Relaxed point defects in MgPt2Ga2 (P-3m1)

Each is one defect in a periodic cell, named by the atoms that it adds and removes. Nearby atoms may have rearranged, and its site needn't be the most stable one. Unless it was free, the lattice is the bulk crystal's, which may come from another functional.

One Ga vacancy (Ga23Mg12Pt24), relaxed in r2SCAN:
59
Lattice="8.7196 0 -5.1235 -4.3598 7.5514 -5.1235 4.3598 7.5514 5.1235" pbc="T T T"
Ga 6.547 6.243 -6.867
Ga 2.177 6.259 -6.865
Pt 4.45 4.971 -5.96
Pt 2.122 8.784 -5.97
Pt 6.59 8.772 -5.97
Mg 4.359 7.576 -5.28
Mg 6.518 11.314 -5.28
Mg 2.196 3.778 -5.121
Mg -0.003 7.539 -5.057
Mg 8.731 7.554 -5.057
Mg 8.721 0.268 -4.885
Mg 6.771 3.64 -4.885
Pt 4.359 10.068 -4.284
Pt 4.397 2.522 -4.225
Pt 6.529 6.245 -4.224
Pt -2.204 6.322 -4.225
Pt 2.204 6.285 -4.227
Pt -0.036 10.101 -4.224
Pt 8.714 10.093 -4.227
Pt 6.586 13.858 -4.224
Ga 0 5.001 -3.396
Ga 2.195 8.83 -3.39
Ga 6.514 8.813 -3.39
Ga 4.37 12.561 -3.39
Ga 6.565 1.265 -3.309
Ga 4.362 5.043 -3.332
Ga 8.712 5.008 -3.309
Ga -2.199 8.829 -3.309
Ga 8.71 12.583 -3.332
Pt 8.719 2.517 -2.595
Ga 0 2.517 -1.769
Ga 4.359 10.068 -1.79
Ga 4.313 2.535 -1.743
Ga 2.185 6.273 -1.745
Ga 6.512 6.312 -1.741
Ga 10.938 6.324 -1.743
Ga 0.03 10.082 -1.741
Ga 8.734 10.083 -1.745
Ga 2.16 13.849 -1.745
Pt 2.195 1.245 -0.904
Pt 0.003 5.054 -0.904
Pt 2.186 8.809 -0.922
Pt 6.537 8.816 -0.922
Pt 10.879 8.803 -0.904
Pt 4.355 12.58 -0.922
Pt 4.26 4.987 -0.836
Pt 8.726 5.097 -0.847
Pt 0.009 12.694 -0.836
Mg 6.561 3.763 -0.157
Mg 4.354 7.536 0.003
Mg 2.169 11.339 0.003
Mg 8.711 7.559 0.066
Mg 1.946 3.642 0.238
Pt 2.166 6.257 0.898
Pt 6.52 6.275 0.896
Pt 4.359 10.068 0.859
Ga 2.208 8.826 1.727
Ga 6.511 8.826 1.727
Ga 4.366 5.027 1.792
